Relaxed structures: P2/c NiWO4(120) on Pnnm FeP2(010)

1 cell of NiWO4(120) on 4 of FeP2(010), with [001] along [100]; the film is strained by +1.2% and +0.5% in the plane and +0.1% along its normal. The learned potential PET-MAD placed the film on the substrate, for up to three pairs of terminations. DFT then relaxed up to 6 Å on each side of the interface, with the rest of the substrate held and the rest of the film rigid, and the same atoms of each slab alone.

The strained slab of P2/c NiWO4(120) alone (16 Ni, 64 O and 16 W atoms), relaxed in r2SCAN+rVV10:
96
Lattice="0 4.9182 0 -10.843 0 0 0 0 33.6" pbc="T T F"
O -0.549 3.253 6.972
O -3.924 2 7.169
Ni -2.364 3.064 7.584
O -8.612 4.137 7.97
W -10.366 4.012 8.236
O -5.959 0.376 8.297
O -0.271 0.684 8.396
O -3.263 4.605 8.551
W -4.477 1.222 8.678
Ni -6.939 3.752 9.092
O -2.552 2.282 9.451
O -7.866 2.092 9.584
O -5.06 2.797 9.556
O -10.648 3.053 9.731
Ni -0.828 1.37 10.136
W -3.308 3.784 10.459
O -4.371 0.412 10.631
O -9.903 0.543 10.805
O -1.728 4.546 10.841
O -7.248 4.632 10.897
W -8.267 1.299 11.095
Ni -10.722 3.785 11.593
O -6.607 2.136 12.009
O -0.967 2.1 11.978
O -8.955 2.856 12.034
O -3.747 2.967 12.001
Ni -4.822 1.271 12.447
W -7.292 3.73 12.87
O -8.339 0.381 13.068
O -2.981 0.63 13.212
O -5.653 4.403 13.189
O -0.296 4.646 13.334
W -1.358 1.289 13.534
Ni -3.806 3.769 13.959
O -4.95 1.995 14.321
O -10.517 2.154 14.381
O -2.038 2.869 14.422
O -7.602 3.033 14.484
Ni -8.751 1.253 14.845
W -0.356 3.733 15.269
O -1.418 0.375 15.466
O -6.903 0.624 15.611
O -9.576 4.397 15.588
O -4.218 4.641 15.733
W -5.28 1.284 15.932
Ni -7.728 3.763 16.358
O -8.873 1.99 16.72
O -3.597 2.149 16.78
O -5.96 2.863 16.821
O -0.682 3.028 16.884
Ni -1.831 1.247 17.244
W -4.278 3.727 17.668
O -5.341 0.37 17.866
O -10.826 0.619 18.01
O -2.656 4.392 17.987
O -8.141 4.635 18.132
W -9.203 1.278 18.331
Ni -0.808 3.758 18.756
O -1.953 1.984 19.119
O -7.519 2.143 19.179
O -9.883 2.857 19.22
O -4.604 3.022 19.282
Ni -5.754 1.242 19.643
W -8.201 3.722 20.067
O -9.264 0.364 20.264
O -3.906 0.613 20.409
O -6.578 4.386 20.386
O -1.221 4.63 20.531
W -2.283 1.273 20.73
Ni -4.713 3.745 21.244
O -0.633 2.16 21.591
O -2.96 2.842 21.625
O -8.589 2.944 21.632
O -5.818 2.027 21.686
Ni -9.735 1.24 21.992
W -1.307 3.713 22.527
O -2.338 0.365 22.704
O -7.838 0.478 22.82
O -10.522 4.454 22.802
O -5.193 4.619 23.084
W -6.279 1.239 23.22
Ni -8.744 3.654 23.557
O -9.781 1.93 23.936
O -1.706 2.979 24.06
O -4.527 2.227 24.192
O -7.026 2.708 24.225
Ni -2.656 1.252 24.531
W -5.117 3.8 25.047
O -6.357 0.371 25.146
O -9.407 4.35 25.298
O -3.646 4.649 25.444
W -10.098 1.042 25.461
O -1.001 0.964 25.744
Ni -7.178 1.882 26.128
O -5.703 3.072 26.568
O -9.034 1.783 26.698
